Relaxed structures from a DFT study of W on Ir's site at the coherent twin boundary on (111) in Ir (Fm-3m)

They can include metastable forms and reference structures, such as a clean host or a free molecule. Learned potentials proposed many of the starting structures, and made any amorphous part.

A guest at one site (Ir191W), relaxed in r2SCAN:
192
Lattice="8.1569 -4.7094 0 0 9.4187 0 0 0 35.5277" pbc="T T T"
Ir 5.44 -0.001 -0.001
Ir 2.719 4.712 -0.001
Ir 8.154 4.708 -0.001
Ir 5.438 -3.14 2.215
Ir 1.361 -0.783 2.215
Ir 4.077 -0.783 2.215
Ir 6.795 -0.784 2.214
Ir 0.002 1.57 2.215
Ir 2.719 1.57 2.221
Ir 5.436 1.57 2.215
Ir 1.361 3.923 2.215
Ir 4.077 3.923 2.215
Ir 6.799 3.926 2.214
Ir 0 6.279 2.215
Ir 2.719 6.277 2.214
Ir 6.8 -3.922 4.442
Ir 5.434 -1.569 4.442
Ir 8.143 -1.562 4.415
Ir 1.362 0.786 4.447
Ir 4.076 0.786 4.447
Ir 6.795 0.788 4.442
Ir 2.719 3.137 4.447
Ir 5.452 3.148 4.415
Ir 1.358 5.491 4.442
Ir 4.08 5.491 4.442
Ir 0.004 7.85 4.442
Ir 2.719 7.833 4.415
Ir 4.075 -2.353 6.648
Ir 6.8 -2.353 6.648
Ir 5.442 -0.002 6.648
Ir 6.794 2.356 6.648
Ir 0 4.706 6.648
Ir 2.719 4.714 6.648
Ir 5.438 4.706 6.648
Ir 8.153 4.707 6.648
Ir 1.362 7.066 6.648
Ir 2.719 0.014 6.678
Ir 1.372 2.348 6.678
Ir 4.066 2.348 6.678
Ir 5.438 -3.14 8.878
Ir 1.361 -0.78 8.878
Ir 4.077 -0.78 8.878
Ir 6.798 -0.785 8.878
Ir 0.005 1.568 8.878
W 2.719 1.57 8.878
Ir 5.433 1.568 8.878
Ir 1.363 3.921 8.878
Ir 4.075 3.921 8.878
Ir 6.797 3.924 8.878
Ir 0 6.279 8.878
Ir 2.719 6.28 8.878
Ir 4.075 -2.353 11.109
Ir 6.8 -2.353 11.109
Ir 2.719 0.014 11.079
Ir 5.442 -0.002 11.109
Ir 1.372 2.348 11.079
Ir 4.066 2.348 11.079
Ir 6.794 2.356 11.109
Ir 0 4.706 11.109
Ir 2.719 4.714 11.109
Ir 5.438 4.706 11.109
Ir 8.153 4.707 11.109
Ir 1.362 7.066 11.109
Ir 6.8 -3.922 13.315
Ir 5.434 -1.569 13.315
Ir 8.143 -1.562 13.342
Ir 1.362 0.786 13.31
Ir 4.076 0.786 13.31
Ir 6.795 0.788 13.315
Ir 2.719 3.137 13.31
Ir 5.452 3.148 13.342
Ir 1.358 5.491 13.315
Ir 4.08 5.491 13.315
Ir 0.004 7.85 13.315
Ir 2.719 7.833 13.342
Ir 5.438 -3.14 15.542
Ir 1.361 -0.783 15.542
Ir 4.077 -0.783 15.542
Ir 6.795 -0.784 15.543
Ir 0.002 1.57 15.542
Ir 2.719 1.57 15.535
Ir 5.436 1.57 15.542
Ir 1.361 3.923 15.542
Ir 4.077 3.923 15.542
Ir 6.799 3.926 15.543
Ir 0 6.279 15.542
Ir 2.719 6.277 15.543
Ir 4.078 -2.355 17.763
Ir 6.797 -2.354 17.763
Ir 2.719 0.001 17.762
Ir 5.44 -0.001 17.758
Ir 1.36 2.354 17.762
Ir 4.078 2.354 17.762
Ir 6.798 2.355 17.763
Ir 0 4.709 17.763
Ir 2.719 4.712 17.758
Ir 5.438 4.709 17.763
Ir 8.154 4.708 17.758
Ir 1.36 7.064 17.763
Ir 6.798 -3.925 19.981
Ir 2.719 -1.569 19.982
Ir 5.438 -1.57 19.981
Ir 1.36 0.785 19.982
Ir 4.077 0.785 19.982
Ir 6.797 0.785 19.981
Ir 0.001 3.139 19.982
Ir 2.719 3.138 19.982
Ir 5.437 3.139 19.982
Ir 1.36 5.494 19.981
Ir 4.078 5.494 19.981
Ir 0 7.849 19.981
Ir 5.438 -3.14 22.204
Ir 1.36 -0.785 22.204
Ir 4.078 -0.785 22.204
Ir 6.797 -0.785 22.204
Ir 0 1.57 22.204
Ir 2.719 1.57 22.208
Ir 5.438 1.57 22.204
Ir 1.359 3.924 22.204
Ir 4.079 3.924 22.204
Ir 6.798 3.925 22.204
Ir 0 6.279 22.204
Ir 2.719 6.279 22.204
Ir 4.079 -2.355 24.413
Ir 6.797 -2.355 24.413
Ir 0 0 24.413
Ir 2.719 0 24.413
Ir 5.438 0 24.413
Ir 1.359 2.355 24.413
Ir 4.079 2.355 24.413
Ir 6.797 2.355 24.413
Ir 0 4.709 24.413
Ir 2.719 4.71 24.413
Ir 5.438 4.709 24.413
Ir 1.359 7.064 24.413
Ir 6.797 -3.925 26.642
Ir 2.719 -1.57 26.642
Ir 5.439 -1.57 26.642
Ir 1.36 0.785 26.642
Ir 4.078 0.785 26.642
Ir 6.798 0.784 26.642
Ir 0 3.14 26.642
Ir 2.719 3.139 26.642
Ir 5.438 3.14 26.642
Ir 1.36 5.495 26.642
Ir 4.078 5.495 26.642
Ir -0.001 7.849 26.642
Ir 4.079 -2.355 28.871
Ir 6.797 -2.355 28.871
Ir 0 0 28.872
Ir 2.719 0 28.871
Ir 5.438 0 28.872
Ir 1.359 2.355 28.871
Ir 4.079 2.355 28.871
Ir 6.797 2.355 28.871
Ir 0 4.709 28.871
Ir 2.719 4.71 28.872
Ir 5.438 4.709 28.871
Ir 1.359 7.064 28.871
Ir 5.438 -3.14 31.08
Ir 1.36 -0.785 31.08
Ir 4.078 -0.785 31.08
Ir 6.797 -0.785 31.081
Ir 0 1.57 31.08
Ir 2.719 1.57 31.076
Ir 5.438 1.57 31.08
Ir 1.359 3.924 31.08
Ir 4.079 3.924 31.08
Ir 6.798 3.925 31.081
Ir 0 6.279 31.08
Ir 2.719 6.279 31.081
Ir 6.798 -3.925 33.303
Ir 2.719 -1.569 33.302
Ir 5.438 -1.57 33.303
Ir 1.36 0.785 33.303
Ir 4.077 0.785 33.303
Ir 6.797 0.785 33.303
Ir 0.001 3.139 33.302
Ir 2.719 3.138 33.303
Ir 5.437 3.139 33.302
Ir 1.36 5.494 33.303
Ir 4.078 5.494 33.303
Ir 0 7.849 33.303
Ir 4.078 -2.355 35.521
Ir 6.797 -2.354 35.521
Ir 2.719 0.001 35.523
Ir 1.36 2.354 35.523
Ir 4.078 2.354 35.523
Ir 6.798 2.355 35.521
Ir 0 4.709 35.521
Ir 5.438 4.709 35.521
Ir 1.36 7.064 35.521

A guest at one site (Ir191W), relaxed in r2SCAN:
192
Lattice="8.1569 -4.7094 0 0 9.4187 0 0 0 35.5277" pbc="T T T"
Ir 0 0 0
Ir 5.427 -3.133 2.195
Ir 1.357 -0.784 2.22
Ir 4.075 -0.783 2.217
Ir 6.797 -0.789 2.217
Ir 0 1.567 2.22
Ir 2.73 1.576 2.195
Ir 5.441 1.571 2.217
Ir 1.36 3.921 2.217
Ir 4.082 3.927 2.217
Ir 6.8 3.926 2.22
Ir 0 6.267 2.195
Ir 2.716 6.281 2.217
Ir 2.723 -1.572 4.439
Ir 5.436 -1.571 4.441
Ir 4.078 0.787 4.441
Ir 6.799 0.784 4.441
Ir 0 3.144 4.439
Ir 2.721 3.139 4.441
Ir 5.434 3.137 4.439
Ir 1.358 5.493 4.441
Ir 4.078 5.496 4.441
Ir 6.806 -3.929 4.451
Ir 1.351 0.78 4.451
Ir 0 7.859 4.451
Ir 4.079 -2.355 6.648
Ir 6.809 -2.375 6.65
Ir 2.696 0 6.65
Ir 1.348 2.334 6.65
Ir 4.078 2.354 6.648
Ir 6.809 2.375 6.65
Ir 0 4.71 6.648
Ir 5.461 4.71 6.65
Ir 1.348 7.084 6.65
W 0 0 6.68
Ir 5.438 0 6.65
Ir 2.719 4.709 6.65
Ir 5.433 -3.137 8.884
Ir 1.371 -0.792 8.869
Ir 4.08 -0.785 8.876
Ir 6.797 -0.783 8.876
Ir 0 1.583 8.869
Ir 2.723 1.572 8.884
Ir 5.437 1.569 8.876
Ir 1.36 3.926 8.876
Ir 4.077 3.924 8.876
Ir 6.786 3.918 8.869
Ir 0 6.274 8.884
Ir 2.72 6.278 8.876
Ir 4.076 -2.353 11.112
Ir 6.793 -2.357 11.111
Ir 0 0 11.104
Ir 2.72 0.005 11.111
Ir 5.438 0 11.11
Ir 1.364 2.353 11.111
Ir 4.081 2.356 11.112
Ir 6.802 2.352 11.111
Ir 0 4.706 11.112
Ir 2.719 4.709 11.11
Ir 5.437 4.715 11.111
Ir 1.355 7.061 11.111
Ir 6.798 -3.925 13.316
Ir 2.718 -1.569 13.318
Ir 5.436 -1.569 13.32
Ir 1.359 0.785 13.316
Ir 4.08 0.786 13.32
Ir 6.798 0.783 13.32
Ir 0 3.138 13.318
Ir 2.721 3.14 13.32
Ir 5.439 3.14 13.318
Ir 1.359 5.493 13.32
Ir 4.077 5.495 13.32
Ir 0 7.849 13.316
Ir 5.438 -3.14 15.542
Ir 1.359 -0.785 15.541
Ir 4.079 -0.785 15.541
Ir 6.797 -0.784 15.541
Ir 0 1.569 15.541
Ir 2.719 1.57 15.542
Ir 5.437 1.57 15.541
Ir 1.359 3.925 15.541
Ir 4.078 3.924 15.541
Ir 6.798 3.925 15.541
Ir 0 6.279 15.542
Ir 2.719 6.279 15.541
Ir 4.079 -2.355 17.761
Ir 6.797 -2.355 17.761
Ir 0 0 17.762
Ir 2.719 0 17.761
Ir 5.438 0 17.762
Ir 1.359 2.354 17.761
Ir 4.078 2.355 17.761
Ir 6.798 2.355 17.761
Ir 0 4.71 17.761
Ir 2.719 4.709 17.762
Ir 5.438 4.71 17.761
Ir 1.359 7.064 17.761
Ir 6.798 -3.925 19.982
Ir 2.719 -1.57 19.981
Ir 5.438 -1.57 19.981
Ir 1.359 0.785 19.982
Ir 4.078 0.785 19.981
Ir 6.797 0.785 19.981
Ir 0 3.14 19.981
Ir 2.719 3.14 19.981
Ir 5.438 3.139 19.981
Ir 1.359 5.494 19.981
Ir 4.078 5.494 19.981
Ir 0 7.849 19.982
Ir 5.438 -3.139 22.204
Ir 1.359 -0.785 22.205
Ir 4.079 -0.785 22.204
Ir 6.797 -0.785 22.204
Ir 0 1.57 22.205
Ir 2.719 1.57 22.204
Ir 5.438 1.57 22.204
Ir 1.359 3.925 22.204
Ir 4.078 3.924 22.204
Ir 6.798 3.925 22.205
Ir 0 6.279 22.204
Ir 2.719 6.279 22.204
Ir 4.079 -2.355 24.413
Ir 6.797 -2.354 24.413
Ir 0 0 24.412
Ir 2.719 0 24.413
Ir 5.438 0 24.413
Ir 1.36 2.355 24.413
Ir 4.078 2.355 24.413
Ir 6.797 2.354 24.413
Ir 0 4.71 24.413
Ir 2.719 4.709 24.413
Ir 5.438 4.709 24.413
Ir 1.36 7.064 24.413
Ir 6.798 -3.925 26.641
Ir 2.719 -1.57 26.642
Ir 5.438 -1.57 26.642
Ir 1.359 0.785 26.641
Ir 4.078 0.785 26.642
Ir 6.798 0.785 26.642
Ir 0 3.14 26.642
Ir 2.719 3.139 26.642
Ir 5.438 3.139 26.642
Ir 1.359 5.495 26.642
Ir 4.079 5.494 26.642
Ir 0 7.85 26.641
Ir 4.078 -2.354 28.871
Ir 6.797 -2.354 28.871
Ir 0 0 28.869
Ir 2.719 0 28.871
Ir 5.438 0 28.871
Ir 1.359 2.355 28.871
Ir 4.079 2.355 28.871
Ir 6.797 2.354 28.871
Ir 0 4.709 28.871
Ir 2.719 4.709 28.871
Ir 5.438 4.709 28.871
Ir 1.36 7.064 28.871
Ir 5.438 -3.14 31.078
Ir 1.358 -0.784 31.078
Ir 4.078 -0.785 31.08
Ir 6.797 -0.785 31.08
Ir 0 1.568 31.078
Ir 2.718 1.57 31.078
Ir 5.438 1.57 31.08
Ir 1.359 3.924 31.08
Ir 4.079 3.924 31.08
Ir 6.799 3.925 31.078
Ir 0 6.28 31.078
Ir 2.719 6.279 31.08
Ir 6.798 -3.925 33.303
Ir 2.721 -1.571 33.305
Ir 5.437 -1.57 33.301
Ir 1.359 0.785 33.303
Ir 4.079 0.786 33.301
Ir 6.798 0.784 33.301
Ir 0 3.142 33.305
Ir 2.72 3.139 33.301
Ir 5.436 3.138 33.305
Ir 1.359 5.494 33.301
Ir 4.078 5.495 33.301
Ir 0 7.849 33.303
Ir 4.078 -2.354 35.522
Ir 6.798 -2.355 35.52
Ir 2.719 0 35.52
Ir 5.438 0 35.523
Ir 1.359 2.355 35.52
Ir 4.079 2.355 35.522
Ir 6.797 2.355 35.52
Ir 0 4.709 35.522
Ir 2.719 4.709 35.523
Ir 5.438 4.709 35.52
Ir 1.36 7.064 35.52

A guest at one site (Ir191W), relaxed in r2SCAN:
192
Lattice="8.1569 -4.7094 0 0 9.4187 0 0 0 35.5277" pbc="T T T"
Ir 4.075 -2.353 -0.003
Ir 0.002 0.001 -0.002
Ir 2.717 0.001 -0.002
Ir 5.435 0.002 -0.003
Ir 1.359 2.352 -0.002
Ir 6.801 2.356 -0.003
Ir -0.001 4.706 -0.003
Ir 2.72 4.706 -0.003
Ir 5.441 4.712 -0.003
Ir 5.438 -3.137 2.217
Ir 1.359 -0.776 2.227
Ir 4.083 -0.787 2.215
Ir 6.796 -0.786 2.217
Ir 0.008 1.565 2.227
Ir 2.711 1.565 2.227
Ir 5.437 1.572 2.217
Ir 1.359 3.929 2.215
Ir 4.08 3.923 2.217
Ir 6.793 3.922 2.215
Ir 0.002 6.278 2.217
Ir 2.717 6.278 2.217
Ir 6.817 -3.924 4.44
Ir 2.709 -1.553 4.44
Ir 5.438 -1.57 4.44
W 1.359 0.785 4.437
Ir 4.059 0.786 4.44
Ir 6.797 0.785 4.44
Ir 0.009 3.122 4.44
Ir 2.71 3.122 4.44
Ir 5.438 3.14 4.44
Ir 1.359 5.494 4.44
Ir 4.078 5.494 4.44
Ir 0.01 7.865 4.44
Ir 4.08 -2.353 6.648
Ir 0.012 0.007 6.637
Ir 2.707 0.007 6.637
Ir 5.437 -0.002 6.648
Ir 1.359 2.341 6.637
Ir 6.796 2.356 6.648
Ir 0.002 4.71 6.648
Ir 2.717 4.71 6.648
Ir 5.439 4.707 6.648
Ir 6.794 -2.353 6.65
Ir 4.082 2.357 6.65
Ir 1.359 7.06 6.65
Ir 1.359 -0.785 8.876
Ir 4.089 -0.791 8.904
Ir 6.801 -0.785 8.878
Ir 0 1.57 8.876
Ir 2.719 1.57 8.876
Ir 5.436 1.567 8.878
Ir 8.156 1.573 8.878
Ir 1.359 3.937 8.904
Ir 4.075 3.924 8.878
Ir 6.787 3.918 8.904
Ir 2.72 6.283 8.878
Ir 5.44 6.276 8.878
Ir 6.798 -2.355 11.111
Ir 0 0 11.107
Ir 2.719 0 11.107
Ir 5.44 0 11.113
Ir 8.156 0.002 11.113
Ir 1.359 2.355 11.107
Ir 4.078 2.354 11.111
Ir 6.796 2.353 11.113
Ir 2.72 4.711 11.113
Ir 5.436 4.709 11.113
Ir 1.359 7.065 11.111
Ir 4.08 7.062 11.113
Ir 6.798 -3.924 13.32
Ir 2.718 -1.569 13.32
Ir 5.438 -1.57 13.321
Ir 1.359 0.785 13.317
Ir 4.077 0.785 13.32
Ir 6.797 0.785 13.316
Ir 0 3.139 13.32
Ir 2.719 3.139 13.32
Ir 5.438 3.14 13.321
Ir 1.359 5.494 13.321
Ir 4.078 5.494 13.316
Ir 0.001 7.85 13.32
Ir 5.439 -3.14 15.542
Ir 1.359 -0.785 15.542
Ir 4.079 -0.785 15.542
Ir 6.798 -0.785 15.542
Ir 0 1.57 15.542
Ir 2.719 1.57 15.542
Ir 5.437 1.57 15.542
Ir 1.359 3.925 15.542
Ir 4.078 3.924 15.542
Ir 6.797 3.924 15.542
Ir 0 6.28 15.542
Ir 2.719 6.28 15.542
Ir 4.078 -2.355 17.761
Ir 6.798 -2.355 17.762
Ir 0 0 17.761
Ir 2.719 0 17.761
Ir 5.438 0 17.761
Ir 1.359 2.355 17.761
Ir 4.078 2.354 17.762
Ir 6.797 2.355 17.761
Ir 0 4.709 17.761
Ir 2.719 4.709 17.761
Ir 5.438 4.709 17.761
Ir 1.359 7.065 17.762
Ir 6.797 -3.924 19.981
Ir 2.719 -1.57 19.981
Ir 5.438 -1.57 19.981
Ir 1.359 0.785 19.982
Ir 4.078 0.785 19.981
Ir 6.797 0.785 19.981
Ir 0 3.14 19.981
Ir 2.719 3.14 19.981
Ir 5.438 3.14 19.981
Ir 1.359 5.494 19.981
Ir 4.078 5.494 19.981
Ir 0 7.849 19.981
Ir 5.438 -3.14 22.204
Ir 1.359 -0.785 22.204
Ir 4.078 -0.785 22.204
Ir 6.797 -0.785 22.204
Ir 0 1.57 22.204
Ir 2.719 1.57 22.204
Ir 5.438 1.57 22.204
Ir 1.359 3.924 22.204
Ir 4.078 3.924 22.204
Ir 6.797 3.924 22.204
Ir 0 6.279 22.204
Ir 2.719 6.279 22.204
Ir 4.078 -2.355 24.413
Ir 6.797 -2.354 24.412
Ir 0 0 24.412
Ir 2.719 0 24.412
Ir 5.438 0 24.413
Ir 1.359 2.355 24.412
Ir 4.079 2.355 24.412
Ir 6.797 2.355 24.413
Ir 0 4.71 24.413
Ir 2.719 4.71 24.413
Ir 5.438 4.709 24.413
Ir 1.359 7.064 24.412
Ir 6.798 -3.924 26.641
Ir 2.718 -1.57 26.641
Ir 5.438 -1.57 26.642
Ir 1.359 0.785 26.639
Ir 4.078 0.785 26.641
Ir 6.797 0.785 26.641
Ir 0 3.139 26.641
Ir 2.719 3.139 26.641
Ir 5.438 3.14 26.642
Ir 1.359 5.494 26.642
Ir 4.078 5.494 26.641
Ir 0.001 7.849 26.641
Ir 4.078 -2.354 28.871
Ir 6.798 -2.355 28.869
Ir 0.001 0 28.87
Ir 2.718 0 28.87
Ir 5.438 0 28.871
Ir 1.359 2.354 28.87
Ir 4.078 2.354 28.869
Ir 6.797 2.355 28.871
Ir 0 4.709 28.871
Ir 2.719 4.709 28.871
Ir 5.438 4.709 28.871
Ir 1.359 7.065 28.869
Ir 5.438 -3.139 31.077
Ir 1.359 -0.784 31.078
Ir 4.08 -0.786 31.081
Ir 6.797 -0.785 31.077
Ir 0 1.57 31.078
Ir 2.719 1.57 31.078
Ir 5.438 1.57 31.077
Ir 1.359 3.927 31.081
Ir 4.079 3.924 31.077
Ir 6.796 3.923 31.081
Ir 0 6.279 31.077
Ir 2.719 6.279 31.077
Ir 6.798 -3.925 33.299
Ir 2.719 -1.569 33.299
Ir 5.437 -1.569 33.301
Ir 1.359 0.785 33.306
Ir 4.078 0.785 33.299
Ir 6.797 0.785 33.302
Ir 0 3.139 33.299
Ir 2.719 3.139 33.299
Ir 5.439 3.14 33.301
Ir 1.359 5.493 33.301
Ir 4.078 5.494 33.302
Ir 0 7.849 33.299
Ir 6.786 -2.348 35.501
Ir 4.09 2.361 35.501
Ir 1.359 7.051 35.501

A guest at one site (Ir191W), relaxed in r2SCAN:
192
Lattice="8.1569 -4.7094 0 0 9.4187 0 0 0 35.5277" pbc="T T T"
Ir 6.798 -2.352 -0.003
Ir 2.719 0.01 0.008
Ir 8.155 -0.002 -0.003
Ir 1.368 2.35 0.008
Ir 4.07 2.35 0.008
Ir 6.797 2.357 -0.003
Ir 5.44 4.707 -0.003
Ir 1.362 7.063 -0.003
Ir 4.076 7.063 -0.003
Ir 5.438 -3.14 2.217
Ir 1.369 -0.768 2.217
Ir 4.069 -0.768 2.217
Ir 6.797 -0.785 2.217
Ir 0.02 1.57 2.217
W 2.719 1.57 2.214
Ir 5.418 1.57 2.217
Ir 1.37 3.908 2.217
Ir 4.068 3.908 2.217
Ir 6.798 3.925 2.217
Ir 0 6.279 2.217
Ir 2.719 6.279 2.217
Ir 5.439 -1.568 4.44
Ir 8.152 -1.567 4.441
Ir 1.368 0.79 4.429
Ir 4.07 0.79 4.429
Ir 6.796 0.783 4.44
Ir 2.719 3.13 4.429
Ir 5.442 3.142 4.441
Ir 8.156 3.142 4.44
Ir 1.362 5.494 4.44
Ir 4.076 5.494 4.44
Ir 6.799 5.492 4.44
Ir 2.719 7.844 4.441
Ir 4.079 -2.351 6.648
Ir 6.8 -2.357 6.648
Ir 2.719 0.003 6.648
Ir 1.362 2.353 6.648
Ir 4.076 2.353 6.648
Ir 6.794 2.352 6.648
Ir 0.004 4.708 6.648
Ir 5.434 4.708 6.648
Ir 1.359 7.068 6.648
Ir 5.449 -0.007 6.671
Ir 2.719 4.722 6.671
Ir 8.145 4.703 6.671
Ir 5.438 -3.14 8.878
Ir 1.36 -0.785 8.884
Ir 4.078 -0.785 8.884
Ir 6.796 -0.784 8.882
Ir 0 1.57 8.884
Ir 2.719 1.57 8.876
Ir 5.438 1.57 8.884
Ir 1.359 3.924 8.884
Ir 4.079 3.924 8.884
Ir 6.799 3.926 8.882
Ir 0 6.279 8.878
Ir 2.719 6.277 8.882
Ir 6.798 -2.353 11.11
Ir 0 0 11.113
Ir 2.719 0 11.11
Ir 5.438 0 11.113
Ir 8.156 -0.001 11.11
Ir 1.36 2.355 11.11
Ir 4.078 2.355 11.11
Ir 6.797 2.356 11.11
Ir 2.719 4.709 11.113
Ir 5.439 4.708 11.11
Ir 1.361 7.063 11.11
Ir 4.077 7.063 11.11
Ir 6.798 -3.925 13.319
Ir 2.719 -1.57 13.318
Ir 5.438 -1.57 13.319
Ir 1.359 0.785 13.319
Ir 4.078 0.785 13.319
Ir 6.797 0.785 13.319
Ir 0 3.14 13.318
Ir 2.719 3.14 13.319
Ir 5.438 3.14 13.318
Ir 1.36 5.494 13.319
Ir 4.078 5.494 13.319
Ir 0 7.849 13.319
Ir 5.438 -3.14 15.541
Ir 1.36 -0.785 15.541
Ir 4.078 -0.785 15.541
Ir 6.798 -0.785 15.542
Ir 0 1.57 15.541
Ir 2.719 1.57 15.541
Ir 5.438 1.57 15.541
Ir 1.359 3.924 15.541
Ir 4.079 3.924 15.541
Ir 6.797 3.924 15.542
Ir 0 6.279 15.541
Ir 2.719 6.279 15.542
Ir 4.078 -2.355 17.761
Ir 6.798 -2.355 17.761
Ir 0 0 17.761
Ir 2.719 0 17.761
Ir 5.438 0 17.761
Ir 1.36 2.355 17.761
Ir 4.078 2.355 17.761
Ir 6.797 2.355 17.761
Ir 0 4.709 17.761
Ir 2.719 4.709 17.761
Ir 5.438 4.709 17.761
Ir 1.36 7.064 17.761
Ir 6.797 -3.925 19.981
Ir 2.719 -1.57 19.981
Ir 5.438 -1.57 19.981
Ir 1.359 0.785 19.981
Ir 4.079 0.785 19.981
Ir 6.797 0.785 19.981
Ir 0 3.14 19.981
Ir 2.719 3.14 19.981
Ir 5.438 3.14 19.981
Ir 1.359 5.494 19.981
Ir 4.078 5.494 19.981
Ir 0 7.849 19.981
Ir 5.438 -3.14 22.203
Ir 1.36 -0.785 22.203
Ir 4.078 -0.785 22.203
Ir 6.797 -0.785 22.204
Ir 0 1.57 22.203
Ir 2.719 1.57 22.203
Ir 5.438 1.57 22.203
Ir 1.359 3.924 22.203
Ir 4.079 3.924 22.203
Ir 6.798 3.925 22.204
Ir 0 6.279 22.203
Ir 2.719 6.279 22.204
Ir 4.078 -2.355 24.412
Ir 6.797 -2.355 24.412
Ir 0 0 24.412
Ir 2.719 0 24.41
Ir 5.438 0 24.412
Ir 1.359 2.355 24.41
Ir 4.079 2.355 24.41
Ir 6.797 2.355 24.412
Ir 0 4.709 24.412
Ir 2.719 4.71 24.412
Ir 5.438 4.709 24.412
Ir 1.359 7.064 24.412
Ir 6.798 -3.925 26.641
Ir 2.719 -1.569 26.639
Ir 5.438 -1.57 26.641
Ir 1.361 0.786 26.64
Ir 4.077 0.786 26.64
Ir 6.797 0.785 26.641
Ir 0.001 3.139 26.639
Ir 2.719 3.138 26.64
Ir 5.437 3.139 26.639
Ir 1.36 5.494 26.641
Ir 4.078 5.494 26.641
Ir 0 7.849 26.641
Ir 4.078 -2.355 28.868
Ir 6.797 -2.354 28.868
Ir 2.719 0.001 28.87
Ir 5.44 -0.001 28.872
Ir 1.36 2.354 28.87
Ir 4.078 2.354 28.87
Ir 6.798 2.355 28.868
Ir 0 4.709 28.868
Ir 2.719 4.712 28.872
Ir 5.438 4.709 28.868
Ir 8.155 4.708 28.872
Ir 1.36 7.064 28.868
Ir 5.438 -3.14 31.078
Ir 1.36 -0.784 31.076
Ir 4.078 -0.784 31.076
Ir 6.797 -0.784 31.077
Ir 0.001 1.57 31.076
Ir 2.719 1.57 31.083
Ir 5.437 1.57 31.076
Ir 1.36 3.924 31.076
Ir 4.078 3.924 31.076
Ir 6.798 3.925 31.077
Ir 0 6.279 31.078
Ir 2.719 6.278 31.077
Ir 6.8 -3.922 33.304
Ir 5.434 -1.568 33.304
Ir 8.145 -1.563 33.281
Ir 1.361 0.786 33.305
Ir 4.076 0.786 33.305
Ir 6.794 0.787 33.304
Ir 2.719 3.137 33.305
Ir 5.45 3.147 33.281
Ir 1.359 5.491 33.304
Ir 4.079 5.491 33.304
Ir 2.719 7.835 33.281
Ir 0.003 7.85 33.304
Ir 5.442 -0.002 35.522
Ir 2.719 4.714 35.522
Ir 8.153 4.707 35.522
